Relaxed crystal structures

Tb2Pd2Pb (P4/mbm), relaxed in PBE:
{"group": "P4/mbm", "cell": {"a": 7.894, "c": 3.691}, "sites": [["Tb", "4g", 0.1731, 0.6731, 0], ["Pd", "4h", 0.375, 0.875, 0.5], ["Pb", "2b", 0, 0, 0.5]]}

Y3Au2 (P4/mbm), relaxed in PBE:
{"group": "P4/mbm", "cell": {"a": 8.173, "c": 3.821}, "sites": [["Y", "4g", 0.1617, 0.6617, 0], ["Au", "4h", 0.3662, 0.8662, 0.5], ["Y", "2b", 0, 0, 0.5]]}

CaLa2Pt2 (P4/mbm), relaxed in PBE:
{"group": "P4/mbm", "cell": {"a": 8.091, "c": 4.099}, "sites": [["La", "4g", 0.1594, 0.6594, 0], ["Pt", "4h", 0.3609, 0.8609, 0.5], ["Ca", "2b", 0, 0, 0.5]]}

La2YPt2 (P4/mbm), relaxed in PBE:
{"group": "P4/mbm", "cell": {"a": 7.971, "c": 4.153}, "sites": [["La", "4g", 0.1639, 0.6639, 0], ["Pt", "4h", 0.3607, 0.8607, 0.5], ["Y", "2b", 0, 0, 0.5]]}

La3Pt2 (P4/mbm), relaxed in PBE:
{"group": "P4/mbm", "cell": {"a": 8.087, "c": 4.179}, "sites": [["La", "4g", 0.1618, 0.6618, 0], ["Pt", "4h", 0.3643, 0.8643, 0.5], ["La", "2b", 0, 0, 0.5]]}

Nd2Au2Bi (P4/mbm), relaxed in PBE:
{"group": "P4/mbm", "cell": {"a": 8.066, "c": 4.119}, "sites": [["Nd", "4g", 0.1711, 0.6711, 0], ["Au", "4h", 0.3755, 0.8755, 0.5], ["Bi", "2b", 0, 0, 0.5]]}
